Relaxed structures from a DFT study of these cases:
- MoO2Cl2 adsorbed on a full inhibitor layer of butanethiol (bound by BuSH → C4H9S* + H*; 0.7 per nm²) on dried amorphous SiO2, with strained, exposed Si and 1.4 free OH per nm²
- the reaction MoO2Cl2 → MoO2Cl2* (in which the surface's O-Si bond parts) at a full inhibitor layer of butanethiol (bound by BuSH → C4H9S* + H*; 0.7 per nm²) on dried amorphous SiO2, with strained, exposed Si and 1.4 free OH per nm²
- the reaction [C4H9S]* + MoO2Cl2 → Cl* + [C4H9S]MoO2Cl at a full inhibitor layer of butanethiol (bound by BuSH → C4H9S* + H*; 0.7 per nm²) on dried amorphous SiO2, with strained, exposed Si and 1.4 free OH per nm²

They can include metastable forms and reference structures, such as a clean host or a free molecule. Learned potentials proposed many of the starting structures, and made any amorphous part.

A slab (C4Cl2H18MoO60SSi29), relaxed in r2SCAN+rVV10 with the first 34 atoms held:
115
Lattice="12.0481 0 0 -0.1842 12.0409 0 0 0 25" pbc="T T F"
H 6.495 8.504 6
H 1.397 2.37 6.221
H 5.891 4.253 6.189
H 11.44 11.547 6.235
O 0.269 11.591 6.618
O 0.771 2.226 6.933
O 8.161 3.645 7.092
H 10.633 4.226 7.212
Si 6.606 3.958 7.436
Si 6.571 8.685 7.449
Si 0.771 0.764 7.654
O 7.192 10.182 7.744
H 2.94 4.14 7.884
Si 9.444 3.98 8.027
O 5.941 2.668 8.148
O 7.549 7.546 8.092
O 5.076 8.57 8.086
O 2.237 0.405 8.21
O 6.488 5.182 8.481
O 9.145 0.083 8.704
O 11.695 0.874 8.784
O 9.067 5.368 8.81
O 3.884 10.753 8.875
O 9.703 2.679 8.951
Si 7.654 6.183 8.968
Si 7.948 10.878 9.001
Si 3.326 0.06 9.347
Si 10.2 1.178 9.301
Si 4.285 9.267 9.312
O 8.806 9.659 9.647
O 2.968 8.441 9.835
O 6.863 11.426 10.101
O 5.329 9.28 10.562
O 2.308 11.819 10.685
Si 3.094 4.315 9.326
O 3.15 5.905 9.495
Si 5.371 2.487 9.631
O 4.47 1.154 9.661
O 4.439 3.733 10.013
O 1.878 3.609 10.119
O 7.342 6.395 10.546
O 6.677 2.541 10.563
Si 2.86 7.033 10.585
O 10.428 1.144 10.892
O 1.382 6.75 11.192
Si 9.066 9.466 11.274
O 11.787 3.38 11.421
Si 1.347 3.351 11.622
O 9.114 3.245 11.689
O 4.057 7.124 11.683
O 10.487 10.094 11.661
Si 7.075 11.591 11.703
Si 7.709 2.432 11.772
Si 10.54 2.458 11.833
O 8.952 7.942 11.782
O 8.138 0.879 11.92
Si 7.663 6.973 12.026
Si 4.998 8.432 11.967
Si 1.943 0.292 12.107
O 7.945 10.3 12.136
O 1.931 1.931 12.184
O 0.248 11.842 12.293
O 6.399 7.87 12.538
O 1.749 4.597 12.61
Si 1.132 6.12 12.673
O 5.839 11.775 12.749
Si 11.311 10.726 12.897
O 4.202 9.392 13.001
O 6.95 2.829 13.118
O 7.954 5.807 13.118
O 11.655 6.034 13.224
O 2.635 11.593 13.243
O 10.852 2.022 13.345
O 0.113 9.499 13.514
O 1.831 7.252 13.623
Si 3.378 10.367 14.011
O 10.353 11.512 13.971
H 7.618 10.465 14.143
Si 1.041 8.48 14.371
Si 5.867 11.829 14.413
Si 10.328 1.015 14.498
H 0.955 2.197 14.604
Si 7.478 2.377 14.586
O 8.774 1.412 14.727
Si 8.216 5.435 14.692
Si 11.33 6.184 14.839
H 3.002 3.377 14.909
O 8.706 8.714 14.876
O 2.285 9.465 14.853
O 7.097 10.851 14.866
O 4.469 11.173 14.928
O 6.289 1.303 15.025
O 9.748 5.87 15.022
O 7.889 3.868 15.161
H 1.405 0.632 15.309
O -0.062 7.647 15.282
H 3.738 1.847 15.357
C 1.035 1.635 15.534
O 7.2 6.36 15.565
O 0.1 5.077 15.697
C 3.262 2.743 15.764
H 11.709 4.232 15.859
H 5.131 3.785 16.112
S 11.392 1.497 16.256
H 6.751 5.954 16.311
C 1.976 2.354 16.489
Mo 8.146 8.979 16.453
C 4.239 3.482 16.667
H 1.496 3.258 16.875
Cl 5.926 8.831 16.943
H 3.781 4.384 17.08
H 2.197 1.715 17.35
Cl 9.033 10.874 17.297
O 8.895 7.823 17.401
H 4.562 2.855 17.502

A slab (C4Cl2H18MoO60SSi29), relaxed in r2SCAN+rVV10 with the first 34 atoms held:
115
Lattice="12.0481 0 0 -0.1842 12.0409 0 0 0 25" pbc="T T F"
H 6.495 8.504 6
H 1.397 2.37 6.221
H 5.891 4.253 6.189
H 11.44 11.547 6.235
O 0.269 11.591 6.618
O 0.771 2.226 6.933
O 8.161 3.645 7.092
H 10.633 4.226 7.212
Si 6.606 3.958 7.436
Si 6.571 8.685 7.449
Si 0.771 0.764 7.654
O 7.192 10.182 7.744
H 2.94 4.14 7.884
Si 9.444 3.98 8.027
O 5.941 2.668 8.148
O 7.549 7.546 8.092
O 5.076 8.57 8.086
O 2.237 0.405 8.21
O 6.488 5.182 8.481
O 9.145 0.083 8.704
O 11.695 0.874 8.784
O 9.067 5.368 8.81
O 3.884 10.753 8.875
O 9.703 2.679 8.951
Si 7.654 6.183 8.968
Si 7.948 10.878 9.001
Si 3.326 0.06 9.347
Si 10.2 1.178 9.301
Si 4.285 9.267 9.312
O 8.806 9.659 9.647
O 2.968 8.441 9.835
O 6.863 11.426 10.101
O 5.329 9.28 10.562
O 2.308 11.819 10.685
Si 3.103 4.314 9.325
O 3.168 5.905 9.484
Si 5.374 2.484 9.63
O 4.468 1.155 9.661
O 4.446 3.732 10.016
O 1.885 3.611 10.119
O 6.69 2.539 10.546
O 7.34 6.394 10.547
Si 2.866 7.028 10.575
O 10.432 1.148 10.892
O 1.384 6.735 11.171
Si 9.066 9.467 11.271
O 11.793 3.388 11.425
Si 1.355 3.351 11.621
O 9.12 3.25 11.682
O 4.054 7.125 11.682
O 10.498 10.074 11.655
Si 7.081 11.578 11.723
Si 7.714 2.433 11.759
Si 10.546 2.463 11.83
O 8.948 7.94 11.798
O 8.133 0.882 11.92
Si 7.644 6.988 12.019
Si 4.983 8.441 11.965
Si 1.934 0.293 12.102
O 7.952 10.288 12.121
O 1.924 1.93 12.184
O 0.241 11.834 12.28
O 6.386 7.879 12.541
O 1.771 4.595 12.608
Si 1.151 6.113 12.654
O 5.865 11.761 12.795
Si 11.3 10.728 12.894
O 4.17 9.413 12.968
O 6.949 2.876 13.088
O 7.922 5.835 13.14
O 11.677 6.006 13.219
O 2.615 11.602 13.247
O 10.85 2.03 13.347
O 0.083 9.5 13.544
O 1.829 7.268 13.59
Si 3.369 10.377 14.004
O 10.336 11.522 13.952
Si 1.043 8.482 14.365
Si 10.288 1.018 14.479
Si 5.858 11.854 14.464
Si 7.445 2.416 14.559
O 8.741 1.451 14.694
H 0.937 2.281 14.73
Si 8.256 5.441 14.675
O 5.111 5.588 14.746
Si 11.38 6.152 14.832
O 2.278 9.468 14.846
O 4.443 11.182 14.928
O 6.252 1.365 15.001
O 9.783 5.877 15.024
O 7.868 3.913 15.147
H 6.875 10.029 15.142
O 7.066 10.972 15.083
H 1.303 0.627 15.255
H 3.028 3.435 15.326
O -0.04 7.617 15.282
H 3.639 1.79 15.413
O 5.343 8.245 15.46
C 0.97 1.612 15.591
O 0.118 5.034 15.701
O 7.392 6.469 15.667
H 11.733 4.181 15.841
C 3.229 2.607 16.016
Mo 5.111 6.675 16.037
S 11.305 1.473 16.271
H 7.859 6.705 16.478
C 1.912 2.166 16.649
H 5.154 3.427 16.594
Cl 2.963 6.651 16.732
H 1.45 3.025 17.147
C 4.248 3.035 17.061
H 2.09 1.409 17.419
H 4.544 2.196 17.695
H 3.842 3.816 17.71
Cl 5.977 6.224 18.142

A slab (C4Cl2H18MoO60SSi29), relaxed in r2SCAN+rVV10 with the first 34 atoms held:
115
Lattice="12.0481 0 0 -0.1842 12.0409 0 0 0 25" pbc="T T F"
H 6.495 8.504 6
H 1.397 2.37 6.221
H 5.891 4.253 6.189
H 11.44 11.547 6.235
O 0.269 11.591 6.618
O 0.771 2.226 6.933
O 8.161 3.645 7.092
H 10.633 4.226 7.212
Si 6.606 3.958 7.436
Si 6.571 8.685 7.449
Si 0.771 0.764 7.654
O 7.192 10.182 7.744
H 2.94 4.14 7.884
Si 9.444 3.98 8.027
O 5.941 2.668 8.148
O 7.549 7.546 8.092
O 5.076 8.57 8.086
O 2.237 0.405 8.21
O 6.488 5.182 8.481
O 9.145 0.083 8.704
O 11.695 0.874 8.784
O 9.067 5.368 8.81
O 3.884 10.753 8.875
O 9.703 2.679 8.951
Si 7.654 6.183 8.968
Si 7.948 10.878 9.001
Si 3.326 0.06 9.347
Si 10.2 1.178 9.301
Si 4.285 9.267 9.312
O 8.806 9.659 9.647
O 2.968 8.441 9.835
O 6.863 11.426 10.101
O 5.329 9.28 10.562
O 2.308 11.819 10.685
Si 3.093 4.313 9.33
O 3.137 5.903 9.507
Si 5.374 2.487 9.631
O 4.469 1.155 9.662
O 4.443 3.735 10.012
O 1.883 3.601 10.127
O 7.337 6.399 10.543
O 6.687 2.542 10.555
Si 2.853 7.036 10.593
O 10.431 1.144 10.892
O 1.377 6.764 11.212
Si 9.064 9.462 11.272
O 11.79 3.38 11.429
Si 1.349 3.351 11.631
O 10.491 10.084 11.647
O 9.123 3.236 11.71
O 4.053 7.129 11.688
Si 7.075 11.589 11.705
Si 7.714 2.429 11.769
Si 10.551 2.448 11.846
O 8.948 7.939 11.785
O 8.14 0.875 11.918
Si 7.658 6.97 12.025
Si 4.996 8.436 11.969
Si 1.94 0.295 12.102
O 7.947 10.298 12.135
O 1.934 1.933 12.197
O 0.242 11.85 12.273
O 6.395 7.866 12.541
O 1.751 4.604 12.613
Si 1.131 6.126 12.691
O 5.84 11.777 12.751
Si 11.314 10.726 12.876
O 4.202 9.397 13.003
O 6.939 2.829 13.106
O 7.941 5.792 13.106
O 2.628 11.592 13.238
O 11.661 6.032 13.255
O 10.886 2.006 13.355
O 0.142 9.513 13.481
O 1.833 7.254 13.646
Si 3.38 10.376 14.013
O 10.349 11.502 13.95
H 7.63 10.462 14.183
Si 1.044 8.501 14.369
Si 5.87 11.834 14.416
Si 10.328 0.999 14.495
H 3.439 1.832 14.56
Si 7.473 2.388 14.575
H 3.47 4.338 14.607
O 8.781 1.44 14.706
Si 8.212 5.448 14.687
H 1.09 0.546 14.94
H 1.286 3.036 14.886
Si 11.316 6.231 14.863
O 8.73 8.718 14.935
O 2.289 9.476 14.861
O 7.092 10.861 14.883
O 4.468 11.183 14.927
O 6.293 1.311 15.023
O 9.734 5.902 15.015
O 7.863 3.887 15.147
H 4.958 3.683 15.291
O -0.084 7.703 15.274
C 3.878 3.753 15.434
C 3.239 2.37 15.49
O 7.262 6.407 15.601
C 1.735 2.477 15.712
O 0.08 5.182 15.788
C 1.028 1.14 15.853
H 11.747 4.308 15.927
H 6.423 6.077 15.929
S 11.304 1.377 16.316
H 3.693 1.779 16.291
H 3.692 4.306 16.358
Mo 8.124 8.885 16.509
H 1.553 3.066 16.617
H 1.46 0.541 16.656
Cl 5.884 8.761 16.944
O 8.915 7.746 17.443
Cl 8.898 10.796 17.414

A slab (C4H18O58SSi29), relaxed in r2SCAN+rVV10 with the first 34 atoms held:
110
Lattice="12.0481 0 0 -0.1842 12.0409 0 0 0 25" pbc="T T F"
H 6.495 8.504 6
H 1.397 2.37 6.221
H 5.891 4.253 6.189
H 11.44 11.547 6.235
O 0.269 11.591 6.618
O 0.771 2.226 6.933
O 8.161 3.645 7.092
H 10.633 4.226 7.212
Si 6.606 3.958 7.436
Si 6.571 8.685 7.449
Si 0.771 0.764 7.654
O 7.192 10.182 7.744
H 2.94 4.14 7.884
Si 9.444 3.98 8.027
O 5.941 2.668 8.148
O 7.549 7.546 8.092
O 5.076 8.57 8.086
O 2.237 0.405 8.21
O 6.488 5.182 8.481
O 9.145 0.083 8.704
O 11.695 0.874 8.784
O 9.067 5.368 8.81
O 3.884 10.753 8.875
O 9.703 2.679 8.951
Si 7.654 6.183 8.968
Si 7.948 10.878 9.001
Si 3.326 0.06 9.347
Si 10.2 1.178 9.301
Si 4.285 9.267 9.312
O 8.806 9.659 9.647
O 2.968 8.441 9.835
O 6.863 11.426 10.101
O 5.329 9.28 10.562
O 2.308 11.819 10.685
Si 3.098 4.314 9.327
O 3.153 5.905 9.491
Si 5.374 2.485 9.631
O 4.467 1.156 9.661
O 4.444 3.734 10.014
O 1.883 3.609 10.122
O 7.34 6.403 10.542
O 6.685 2.537 10.556
Si 2.861 7.031 10.582
O 10.427 1.141 10.892
O 1.382 6.745 11.186
Si 9.069 9.467 11.269
O 11.788 3.377 11.421
Si 1.348 3.35 11.623
O 10.497 10.086 11.647
O 9.117 3.24 11.69
O 4.059 7.123 11.68
Si 7.079 11.578 11.718
Si 7.709 2.431 11.772
Si 10.543 2.453 11.836
O 8.956 7.942 11.797
O 8.13 0.877 11.928
Si 7.658 6.977 12.02
Si 4.994 8.433 11.964
Si 1.943 0.295 12.106
O 7.95 10.286 12.127
O 1.932 1.933 12.187
O 0.249 11.843 12.286
O 6.399 7.878 12.539
O 1.748 4.597 12.612
Si 1.131 6.119 12.668
O 5.85 11.75 12.777
Si 11.308 10.73 12.886
O 4.195 9.389 12.998
O 6.944 2.86 13.105
O 7.943 5.813 13.112
O 11.653 6.03 13.217
O 2.635 11.598 13.242
O 10.861 2.015 13.347
O 0.102 9.502 13.516
O 1.827 7.255 13.615
Si 3.379 10.373 14.007
O 10.338 11.51 13.95
Si 1.039 8.484 14.363
Si 5.878 11.847 14.446
Si 10.3 1.008 14.486
H 0.954 1.998 14.625
Si 7.462 2.412 14.577
H 7.31 10.139 14.617
O 8.761 1.453 14.706
Si 8.196 5.468 14.692
Si 11.327 6.184 14.83
O 2.281 9.468 14.847
H 2.938 3.248 14.908
O 4.471 11.163 14.929
O 6.268 1.346 15.015
O 9.735 5.917 15.023
O 7.129 10.995 15.016
O 7.881 3.901 15.159
O -0.061 7.643 15.275
H 1.353 0.474 15.442
H 3.706 1.753 15.418
O 7.176 6.427 15.506
C 0.999 1.496 15.593
O 0.08 5.069 15.694
C 3.208 2.654 15.788
H 11.699 4.214 15.828
H 5.041 3.774 16.102
S 11.33 1.44 16.274
H 7.029 6.262 16.439
C 1.926 2.266 16.521
C 4.163 3.451 16.666
H 1.43 3.176 16.871
H 3.673 4.348 17.054
H 2.154 1.665 17.408
H 4.509 2.859 17.517

A slab (C4H18O58SSi29), relaxed in r2SCAN+rVV10 with the first 34 atoms held:
110
Lattice="12.0481 0 0 -0.1842 12.0409 0 0 0 25" pbc="T T F"
H 6.495 8.504 6
H 1.397 2.37 6.221
H 5.891 4.253 6.189
H 11.44 11.547 6.235
O 0.269 11.591 6.618
O 0.771 2.226 6.933
O 8.161 3.645 7.092
H 10.633 4.226 7.212
Si 6.606 3.958 7.436
Si 6.571 8.685 7.449
Si 0.771 0.764 7.654
O 7.192 10.182 7.744
H 2.94 4.14 7.884
Si 9.444 3.98 8.027
O 5.941 2.668 8.148
O 7.549 7.546 8.092
O 5.076 8.57 8.086
O 2.237 0.405 8.21
O 6.488 5.182 8.481
O 9.145 0.083 8.704
O 11.695 0.874 8.784
O 9.067 5.368 8.81
O 3.884 10.753 8.875
O 9.703 2.679 8.951
Si 7.654 6.183 8.968
Si 7.948 10.878 9.001
Si 3.326 0.06 9.347
Si 10.2 1.178 9.301
Si 4.285 9.267 9.312
O 8.806 9.659 9.647
O 2.968 8.441 9.835
O 6.863 11.426 10.101
O 5.329 9.28 10.562
O 2.308 11.819 10.685
Si 3.096 4.317 9.326
O 3.154 5.907 9.494
Si 5.37 2.487 9.629
O 4.467 1.156 9.662
O 4.44 3.735 10.013
O 1.88 3.616 10.122
O 7.341 6.404 10.542
O 6.681 2.546 10.553
Si 2.862 7.033 10.585
O 10.437 1.148 10.892
O 1.383 6.749 11.192
Si 9.072 9.469 11.269
O 11.789 3.389 11.421
Si 1.349 3.358 11.624
O 10.506 10.084 11.645
O 9.115 3.251 11.676
O 4.059 7.127 11.682
Si 7.084 11.583 11.716
Si 7.711 2.435 11.761
Si 10.541 2.468 11.825
O 8.955 7.946 11.797
O 8.14 0.884 11.909
Si 7.663 6.973 12.02
Si 4.999 8.436 11.967
Si 1.948 0.299 12.107
O 7.968 10.303 12.127
O 1.932 1.937 12.185
O 0.25 11.854 12.302
O 6.399 7.866 12.544
O 1.749 4.602 12.616
Si 1.131 6.123 12.674
O 5.87 11.769 12.787
Si 11.311 10.732 12.884
O 4.198 9.394 12.998
O 6.952 2.849 13.102
O 7.954 5.81 13.111
O 11.654 6.039 13.226
O 2.642 11.603 13.242
O 10.847 2.039 13.344
O 0.102 9.51 13.525
O 1.828 7.262 13.618
O 10.326 11.513 13.947
Si 3.385 10.377 14.009
Si 1.043 8.491 14.369
Si 10.313 1.023 14.478
Si 5.878 11.838 14.457
H 0.957 2.064 14.647
Si 7.47 2.397 14.571
O 8.745 1.381 14.698
Si 8.197 5.455 14.7
Si 11.317 6.202 14.837
O 2.284 9.475 14.848
H 7.936 11.012 14.808
O 4.472 11.164 14.937
O 6.269 1.347 15.013
H 3.032 3.202 14.982
O 9.72 5.97 15.02
O 7.018 10.847 15.039
O 7.945 3.871 15.133
O -0.057 7.655 15.281
H 1.361 0.521 15.428
H 7.031 7.19 15.513
C 0.999 1.537 15.601
H 3.726 1.699 15.566
O 7.137 6.244 15.628
O 0.05 5.078 15.705
C 3.236 2.622 15.889
H 11.651 4.238 15.864
S 11.326 1.45 16.27
H 5.086 3.69 16.294
C 1.908 2.286 16.562
C 4.162 3.411 16.803
H 1.426 3.215 16.881
H 3.684 4.335 17.137
H 2.075 1.688 17.464
H 4.431 2.833 17.69

A slab (C4H18O58SSi29), relaxed in r2SCAN+rVV10 with the first 34 atoms held:
110
Lattice="12.0481 0 0 -0.1842 12.0409 0 0 0 25" pbc="T T F"
H 6.495 8.504 6
H 1.397 2.37 6.221
H 5.891 4.253 6.189
H 11.44 11.547 6.235
O 0.269 11.591 6.618
O 0.771 2.226 6.933
O 8.161 3.645 7.092
H 10.633 4.226 7.212
Si 6.606 3.958 7.436
Si 6.571 8.685 7.449
Si 0.771 0.764 7.654
O 7.192 10.182 7.744
H 2.94 4.14 7.884
Si 9.444 3.98 8.027
O 5.941 2.668 8.148
O 7.549 7.546 8.092
O 5.076 8.57 8.086
O 2.237 0.405 8.21
O 6.488 5.182 8.481
O 9.145 0.083 8.704
O 11.695 0.874 8.784
O 9.067 5.368 8.81
O 3.884 10.753 8.875
O 9.703 2.679 8.951
Si 7.654 6.183 8.968
Si 7.948 10.878 9.001
Si 3.326 0.06 9.347
Si 10.2 1.178 9.301
Si 4.285 9.267 9.312
O 8.806 9.659 9.647
O 2.968 8.441 9.835
O 6.863 11.426 10.101
O 5.329 9.28 10.562
O 2.308 11.819 10.685
Si 3.092 4.313 9.327
O 3.144 5.903 9.499
Si 5.37 2.488 9.629
O 4.467 1.155 9.663
O 4.439 3.735 10.013
O 1.879 3.602 10.12
O 6.684 2.548 10.549
O 7.341 6.401 10.543
Si 2.858 7.034 10.586
O 10.436 1.147 10.892
O 1.378 6.759 11.194
Si 9.07 9.467 11.267
O 11.79 3.385 11.43
Si 1.351 3.354 11.626
O 10.508 10.075 11.64
O 9.12 3.248 11.684
O 4.058 7.127 11.682
Si 7.084 11.582 11.719
Si 7.712 2.437 11.759
Si 10.544 2.461 11.833
O 8.955 7.944 11.794
O 8.137 0.885 11.911
Si 7.664 6.972 12.02
Si 4.999 8.434 11.967
Si 1.943 0.297 12.104
O 7.968 10.301 12.125
O 1.928 1.933 12.191
O 0.246 11.849 12.29
O 6.398 7.864 12.544
O 1.757 4.605 12.603
Si 1.135 6.123 12.673
O 5.873 11.77 12.796
Si 11.312 10.724 12.876
O 4.2 9.394 12.999
O 6.947 2.861 13.093
O 7.963 5.815 13.116
O 11.66 6.032 13.23
O 2.633 11.599 13.24
O 10.85 2.027 13.352
O 0.111 9.509 13.519
O 1.833 7.258 13.621
O 10.326 11.501 13.942
Si 3.382 10.377 14.006
Si 1.048 8.488 14.366
Si 10.3 1.005 14.475
Si 5.867 11.857 14.465
Si 7.46 2.414 14.564
O 8.737 1.395 14.691
Si 8.21 5.463 14.704
H 1.924 2.965 14.841
Si 11.333 6.199 14.844
H 1.14 0.899 14.881
O 2.287 9.473 14.851
O 4.463 11.172 14.934
O 6.254 1.371 15.011
O 9.739 5.956 15.026
H 7.923 11.159 15.013
O 7.939 3.881 15.133
O 7.006 10.881 15.075
H 3.559 2.387 15.177
O -0.058 7.663 15.282
H 7.077 7.214 15.526
C 2.729 2.977 15.578
O 7.161 6.264 15.634
H 3.057 4.014 15.664
O 0.098 5.112 15.724
H 11.818 4.207 15.785
C 0.851 0.568 15.879
H 0.519 11.529 15.862
S 11.274 1.342 16.301
H 2.814 0.372 16.628
C 1.919 0.948 16.892
C 2.273 2.433 16.926
H 1.416 3.011 17.288
H 3.064 2.575 17.667
H 1.61 0.611 17.886

A slab (C4Cl2H18MoO60SSi29), relaxed in r2SCAN+rVV10 with the first 34 atoms held:
115
Lattice="12.0481 0 0 -0.1842 12.0409 0 0 0 25" pbc="T T F"
H 6.495 8.504 6
H 1.397 2.37 6.221
H 5.891 4.253 6.189
H 11.44 11.547 6.236
O 0.269 11.591 6.618
O 0.771 2.226 6.933
O 8.161 3.645 7.092
H 10.633 4.226 7.212
Si 6.606 3.958 7.436
Si 6.571 8.685 7.449
Si 0.771 0.764 7.654
O 7.192 10.182 7.744
H 2.94 4.14 7.884
Si 9.444 3.98 8.027
O 5.941 2.668 8.148
O 7.549 7.546 8.092
O 5.076 8.57 8.086
O 2.237 0.405 8.21
O 6.488 5.182 8.481
O 9.145 0.083 8.704
O 11.695 0.874 8.784
O 9.067 5.368 8.81
O 3.884 10.753 8.875
O 9.703 2.679 8.951
Si 7.654 6.183 8.968
Si 7.948 10.878 9.001
Si 3.326 0.06 9.347
Si 10.2 1.178 9.301
Si 4.285 9.267 9.312
O 8.806 9.659 9.647
O 2.968 8.441 9.835
O 6.863 11.426 10.101
O 5.329 9.28 10.562
O 2.308 11.819 10.685
Si 3.051 4.309 9.345
Si 5.357 2.499 9.625
O 2.994 5.889 9.599
O 4.455 1.167 9.66
O 4.427 3.754 9.999
O 1.858 3.554 10.128
O 6.68 2.531 10.53
O 7.304 6.413 10.532
Si 2.824 7.071 10.656
O 10.46 1.154 10.892
Si 9.095 9.429 11.271
O 11.749 3.431 11.441
O 1.382 6.952 11.389
Si 1.308 3.388 11.641
Si 7.697 2.404 11.747
O 9.089 3.237 11.682
O 4.063 7.133 11.709
O 10.537 10.009 11.7
Si 7.114 11.558 11.707
Si 10.525 2.472 11.837
O 8.932 7.902 11.803
O 8.159 0.863 11.894
Si 7.604 6.964 12.02
Si 5.001 8.45 11.952
Si 1.965 0.313 12.12
O 8.006 10.287 12.12
O 1.833 1.943 12.202
O 0.346 11.697 12.444
O 6.396 7.92 12.548
O 1.736 4.671 12.58
Si 1.04 6.162 12.77
O 5.912 11.71 12.784
O 4.187 9.452 12.899
Si 11.275 10.676 12.983
O 6.881 2.783 13.059
O 7.718 5.775 13.113
O 11.523 5.884 13.088
O 2.829 11.79 13.212
O 10.848 2.011 13.343
O -0.093 9.441 13.792
O 1.504 7.212 13.947
Si 3.478 10.482 13.917
O 10.225 11.533 13.927
Si 5.957 11.742 14.449
Si 10.219 1.045 14.472
O 9.571 4.721 14.516
Si 7.278 2.354 14.57
Si 8.019 5.188 14.623
Si 11.001 5.442 14.57
Si 1.085 8.657 14.597
H 8.044 10.874 14.618
O 8.68 1.52 14.683
O 2.354 9.642 14.7
H 1.06 1.58 14.873
O 4.585 11.051 14.944
O 6.182 1.24 15.011
O 7.166 10.83 15.007
O 7.3 3.836 15.231
O 0.048 4.467 15.245
O 10.807 6.83 15.412
H 7.686 7.246 15.482
H 3.413 2.113 15.565
H 11.751 3.684 15.708
O 7.685 6.318 15.721
H 1.079 0.049 15.785
C 0.887 1.123 15.85
O 0.601 8.436 16.132
S 11.168 1.383 16.316
H 3.539 0.631 16.49
C 3.245 1.682 16.559
C 1.764 1.779 16.905
H 1.484 2.833 17.002
Mo 11.176 7.696 17.045
O 9.958 8.824 17.089
H 5.167 2.332 17.327
C 4.111 2.396 17.587
H 3.846 3.453 17.656
H 1.576 1.312 17.877
Cl 10.388 5.776 18.047
H 3.983 1.956 18.578
Cl 0.264 8.129 18.983

A slab (C4Cl2H18MoO60SSi29), relaxed in r2SCAN+rVV10 with the first 34 atoms held:
115
Lattice="12.0481 0 0 -0.1842 12.0409 0 0 0 25" pbc="T T F"
H 6.495 8.504 6
H 1.397 2.37 6.221
H 5.891 4.253 6.189
H 11.44 11.547 6.236
O 0.269 11.591 6.618
O 0.771 2.226 6.933
O 8.161 3.645 7.092
H 10.633 4.226 7.212
Si 6.606 3.958 7.436
Si 6.571 8.685 7.449
Si 0.771 0.764 7.654
O 7.192 10.182 7.744
H 2.94 4.14 7.884
Si 9.444 3.98 8.027
O 5.941 2.668 8.148
O 7.549 7.546 8.092
O 5.076 8.57 8.086
O 2.237 0.405 8.21
O 6.488 5.182 8.481
O 9.145 0.083 8.704
O 11.695 0.874 8.784
O 9.067 5.368 8.81
O 3.884 10.753 8.875
O 9.703 2.679 8.951
Si 7.654 6.183 8.968
Si 7.948 10.878 9.001
Si 3.326 0.06 9.347
Si 10.2 1.178 9.301
Si 4.285 9.267 9.312
O 8.806 9.659 9.647
O 2.968 8.441 9.835
O 6.863 11.426 10.101
O 5.329 9.28 10.562
O 2.308 11.819 10.685
Si 3.053 4.31 9.346
Si 5.359 2.498 9.625
O 2.998 5.89 9.597
O 4.456 1.166 9.661
O 4.429 3.753 10.001
O 1.859 3.556 10.129
O 6.684 2.53 10.528
O 7.302 6.415 10.531
Si 2.825 7.071 10.656
O 10.459 1.154 10.893
Si 9.095 9.43 11.272
O 11.748 3.43 11.436
O 1.383 6.947 11.386
Si 1.307 3.387 11.642
Si 7.697 2.402 11.748
O 9.088 3.236 11.687
O 4.064 7.131 11.708
O 10.535 10.013 11.706
Si 7.112 11.556 11.707
Si 10.525 2.473 11.837
O 8.932 7.902 11.803
O 8.159 0.861 11.894
Si 7.604 6.965 12.019
Si 5 8.45 11.952
Si 1.966 0.313 12.121
O 8.003 10.284 12.12
O 1.835 1.943 12.203
O 0.345 11.7 12.444
O 1.73 4.669 12.585
O 6.394 7.919 12.551
Si 1.035 6.161 12.769
O 5.909 11.71 12.784
O 4.184 9.452 12.897
Si 11.274 10.681 12.988
O 6.873 2.78 13.055
O 7.719 5.771 13.106
O 11.517 5.884 13.084
O 2.827 11.788 13.216
O 10.852 2.014 13.343
O -0.092 9.446 13.797
O 1.499 7.212 13.945
Si 3.479 10.48 13.919
O 10.227 11.539 13.936
Si 5.96 11.739 14.449
Si 10.217 1.053 14.475
O 9.564 4.737 14.534
Si 7.272 2.355 14.568
Si 8.008 5.192 14.622
Si 10.989 5.469 14.573
Si 1.085 8.657 14.6
H 8.053 10.884 14.635
O 8.677 1.528 14.678
O 2.357 9.639 14.705
H 1.08 1.512 14.908
O 4.59 11.045 14.944
O 6.18 1.239 15.011
O 7.169 10.829 15.009
O 7.294 3.836 15.227
O 0.041 4.518 15.275
O 10.779 6.873 15.383
H 7.617 7.252 15.455
H 3.482 1.826 15.67
H 11.758 3.717 15.715
O 7.646 6.327 15.707
H 1.026 0.001 15.851
C 0.871 1.082 15.89
O 0.603 8.431 16.135
S 11.155 1.409 16.321
H 3.43 0.402 16.687
C 3.233 1.478 16.679
C 1.754 1.725 16.949
H 1.56 2.802 16.976
Mo 11.113 7.776 17.006
O 9.923 8.934 16.954
H 5.178 1.968 17.502
C 4.125 2.172 17.699
H 3.984 3.255 17.676
H 1.485 1.332 17.936
Cl 10.256 5.902 18.034
H 3.902 1.828 18.712
Cl 0.118 8.259 18.98
